Relaxed structures: Pnma YF3(111) on Immm LiC(101)

1 cell of YF3(111) on 4 of LiC(101), with [10-1] along [11-1]; the film is strained by +4.8% and −0.9% in the plane and −1.5% along its normal. The learned potential PET-MAD placed the film on the substrate, for up to three pairs of terminations. DFT then relaxed up to 6 Å on each side of the interface, with the rest of the substrate held and the rest of the film rigid, and the same atoms of each slab alone.

The interface (56 C, 72 F, 56 Li and 24 Y atoms), relaxed in r2SCAN+rVV10:
208
Lattice="8.024 0 0 -2.2524 7.7014 0 0 0 53.76" pbc="T T F"
Li 0.476 2.652 7.305
Li 4.488 2.652 7.305
Li -0.65 6.503 7.305
Li 3.362 6.503 7.305
C 1.773 0.903 7.829
C 5.785 0.903 7.829
C 2.524 1.899 7.827
C 6.536 1.899 7.827
C 0.647 4.753 7.829
C 4.659 4.753 7.829
C 1.398 5.75 7.827
C 5.41 5.75 7.827
Li 3.847 0.128 8.541
Li 7.859 0.128 8.541
Li 2.721 3.979 8.541
Li 6.733 3.979 8.541
Li 2.004 1.503 10.09
Li 6.016 1.503 10.09
Li 0.877 5.354 10.09
Li 4.889 5.354 10.09
C 0.087 0.717 10.815
C 4.099 0.717 10.815
C 2.222 3.572 10.815
C 6.234 3.572 10.815
C -1.039 4.568 10.815
C 2.973 4.568 10.815
C 1.096 7.423 10.815
C 5.108 7.423 10.815
Li 0.311 2.777 11.524
Li 4.323 2.777 11.524
Li -0.816 6.628 11.524
Li 3.196 6.628 11.524
Li 3.601 0.308 13.065
Li 7.613 0.308 13.065
Li 2.475 4.159 13.065
Li 6.487 4.159 13.065
C -0.19 2.367 13.776
C 3.822 2.367 13.776
C 0.561 3.369 13.776
C 4.573 3.369 13.776
C -1.316 6.217 13.776
C 2.696 6.217 13.776
C -0.565 7.219 13.776
C 3.447 7.219 13.776
Li 1.908 1.577 14.487
Li 5.92 1.577 14.487
Li 0.782 5.427 14.487
Li 4.794 5.427 14.487
Li 0.062 2.96 16.038
Li 4.074 2.96 16.038
Li -1.064 6.811 16.038
Li 2.948 6.811 16.038
C 1.409 1.168 16.749
C 5.421 1.168 16.749
C 2.16 2.17 16.749
C 6.172 2.17 16.749
C 0.283 5.019 16.749
C 4.295 5.019 16.749
C 1.034 6.021 16.749
C 5.046 6.021 16.749
Li 3.507 0.378 17.46
Li 7.519 0.378 17.46
Li 2.381 4.229 17.46
Li 6.393 4.229 17.46
Li 1.661 1.762 19.011
Li 5.673 1.762 19.011
Li 0.534 5.613 19.011
Li 4.546 5.613 19.011
C -0.253 0.972 19.721
C 3.759 0.972 19.721
C 1.882 3.821 19.721
C 5.894 3.821 19.721
C -1.379 4.823 19.721
C 2.633 4.823 19.721
C 0.756 7.672 19.721
C 4.768 7.672 19.721
Li -0.032 3.031 20.433
Li 3.98 3.031 20.433
Li -1.158 6.881 20.433
Li 2.854 6.881 20.433
Li 7.282 0.542 21.994
Li 3.236 0.552 21.996
Li 2.102 4.4 22.006
Li 6.18 4.401 21.98
C 4.249 3.608 22.648
C -0.548 2.585 22.724
C 3.494 2.613 22.698
C 0.229 3.563 22.704
C -1.635 6.463 22.695
C 3.078 7.449 22.671
C 2.312 6.464 22.762
C -0.896 7.469 22.757
Li 5.555 1.822 23.314
Li 4.473 5.666 23.263
Li 1.617 1.818 23.498
Li 0.389 5.584 23.532
Li 3.809 3.426 24.917
Li 2.951 7.421 24.905
Li -0.357 3.175 25.034
Li -1.433 7.098 25.076
C 4.215 5.645 25.324
C 5.549 1.799 25.528
C 1.222 1.464 25.725
C 2 2.444 25.727
C -0.119 5.35 25.668
C 5.664 2.652 26.433
C 3.605 5.787 26.401
Li 1.729 4.492 26.514
Li 5.712 4.771 26.75
C -0.266 5.779 26.833
Li 7.467 1.055 27.021
Li 3.652 1.782 27.125
F 5.487 7.165 27.909
F 1.911 4.48 28.315
F 5.45 0.608 28.368
F -0.132 2.195 28.393
F 5.317 4.755 28.674
Y 3.411 6.179 28.826
F 3.583 2.44 28.851
Y -0.964 6.341 29.169
Y 5.856 2.608 29.368
F -0.435 4.253 29.7
F 1.348 6.69 29.751
Y 1.478 2.95 29.867
F 1.757 0.684 29.974
F 5.008 6.853 30.344
F 3.175 4.576 30.402
F -0.45 1.906 30.823
F 5.179 1.013 30.879
F 5.549 3.718 31.387
F -0.61 6.173 31.398
F 2.99 2.3 31.525
Y 3.236 0.09 31.822
F 1.113 4.016 31.926
F 2.862 6.484 32.05
Y 6.88 0.315 32.265
Y 3.456 4.32 32.582
F 5.207 5.852 32.795
F 1.184 0.649 32.877
Y -0.928 4.561 32.992
F 7.299 2.32 33.319
F 4.805 0.906 33.397
F 0.693 6.227 33.472
F 5.162 3.594 33.924
F 2.747 2.699 34.023
F 7.219 0.066 34.475
F 3.109 5.382 34.55
F 0.589 3.977 34.653
Y 0.791 1.734 34.956
F -1.315 5.663 35.059
F 2.672 0.438 35.181
Y 4.45 1.967 35.367
Y 0.979 5.987 35.706
F 2.759 7.516 35.892
F 6.747 2.291 36.016
Y 4.636 6.221 36.118
F 4.838 3.977 36.422
F 2.324 2.569 36.524
F 0.465 0.188 36.599
F 0.266 4.362 37.15
F 2.681 5.256 37.051
F 4.738 1.728 37.602
F 0.628 7.045 37.677
F 6.133 5.64 37.779
Y 6.334 3.396 38.083
F 4.228 7.326 38.186
F 0.191 2.1 38.307
Y 1.969 3.63 38.493
Y -1.502 7.65 38.833
F 2.531 1.478 39.019
F 4.266 3.954 39.142
Y 4.408 0.183 39.245
F 2.358 5.639 39.549
F 6.008 1.851 39.725
F -0.157 4.231 39.651
F 0.2 6.919 40.178
F 5.809 6.024 40.277
F 2.257 3.391 40.728
F 0.4 1.006 40.804
F 3.652 7.303 40.906
Y 3.864 5.071 41.223
F 4.012 1.282 41.325
F 5.774 3.771 41.44
Y -0.465 5.299 41.634
Y 6.33 1.593 41.931
F 0.085 3.123 42.156
F 1.83 5.581 42.295
Y 1.96 1.81 42.405
F -0.037 7.307 42.701
F 3.573 3.441 42.813
F 5.357 5.908 42.831
F 0.003 0.941 43.333
F 5.627 0.018 43.404
F -0.189 4.971 43.829
F 5.928 2.745 43.898
F 3.446 1.243 44.264
F 1.614 2.937 44.541
Y 1.341 6.641 44.557
F 3.209 5.279 44.65
Y 5.053 7.095 44.83
Y 3.984 3.289 44.968
F -0.732 7.151 45.267
Y -0.558 3.448 45.416
F 5.622 4.973 45.424
F -0.38 1.346 45.912
F 3.018 7.372 45.879
F 0.785 4.972 46.177
F 5.441 2.797 46.474

The strained slab of Pnma YF3(111) alone (72 F and 24 Y atoms), relaxed in r2SCAN+rVV10:
96
Lattice="8.024 0 0 -2.2524 7.7014 0 0 0 32" pbc="T T F"
F 5.576 6.726 6.657
F 2.224 4.545 6.963
F 5.65 0.48 7.225
F 0.001 2.17 7.247
F 5.423 4.552 7.707
Y 3.572 6.078 7.698
F 3.751 2.387 7.86
Y -0.973 6.246 8.142
Y 5.99 2.432 8.284
F -0.178 4.271 8.463
Y 1.671 2.896 8.571
F 1.413 6.608 8.584
F 1.82 0.588 8.846
F 5.109 6.79 9.218
F 3.214 4.559 9.288
F -0.355 1.814 9.712
F 5.268 0.892 9.777
F 5.697 3.623 10.277
F -0.565 6.096 10.293
F 3.056 2.224 10.409
Y 3.309 0.017 10.7
F 1.186 3.949 10.813
F 2.932 6.41 10.953
Y 6.959 0.242 11.18
Y 3.488 4.234 11.474
F 5.269 5.765 11.664
F 1.254 0.559 11.777
Y -0.853 4.464 11.889
F 7.369 2.23 12.224
F 4.87 0.825 12.296
F 0.758 6.145 12.371
F 5.227 3.512 12.823
F 2.812 2.618 12.922
F 3.174 5.301 13.449
F 5.031 7.685 13.374
F 0.655 3.896 13.552
Y 0.856 1.652 13.855
F -1.25 5.582 13.958
F 2.737 0.356 14.079
Y 4.515 1.885 14.266
Y 1.044 5.906 14.605
F 2.824 7.434 14.791
F 6.812 2.209 14.915
Y 4.701 6.14 15.017
F 4.903 3.895 15.321
F 2.389 2.487 15.423
F 0.53 0.106 15.498
F 2.746 5.174 15.95
F 0.331 4.28 16.049
F 4.803 1.647 16.501
F 0.693 6.963 16.576
F 6.198 5.558 16.678
Y 6.399 3.315 16.982
F 4.293 7.244 17.084
F 0.256 2.018 17.206
Y 2.034 3.548 17.392
Y -1.437 7.568 17.731
F 2.596 1.396 17.918
F 4.331 3.872 18.041
Y 4.473 0.101 18.144
F 2.423 5.558 18.448
F -0.092 4.15 18.549
F 6.073 1.769 18.624
F 0.265 6.837 19.076
F 5.874 5.943 19.175
F 2.322 3.309 19.627
F 0.465 0.925 19.703
F 3.717 7.221 19.805
Y 3.929 4.99 20.122
F 4.077 1.201 20.224
F 5.839 3.69 20.339
Y -0.4 5.217 20.533
Y 6.395 1.511 20.83
F 0.15 3.041 21.055
F 1.896 5.5 21.194
Y 2.025 1.728 21.304
F 0.028 7.226 21.6
F 3.638 3.359 21.712
F 5.422 5.827 21.73
F 0.068 0.859 22.232
F 3.439 7.638 22.303
F -0.124 4.89 22.728
F 5.993 2.663 22.797
F 3.511 1.162 23.163
F 1.679 2.855 23.44
F 3.274 5.198 23.549
Y 1.406 6.559 23.456
Y 5.118 7.013 23.729
Y 4.049 3.207 23.867
F -0.667 7.069 24.166
Y -0.493 3.367 24.315
F 5.687 4.891 24.323
F -0.315 1.264 24.811
F 3.083 7.29 24.778
F 0.85 4.89 25.076
F 5.506 2.715 25.372
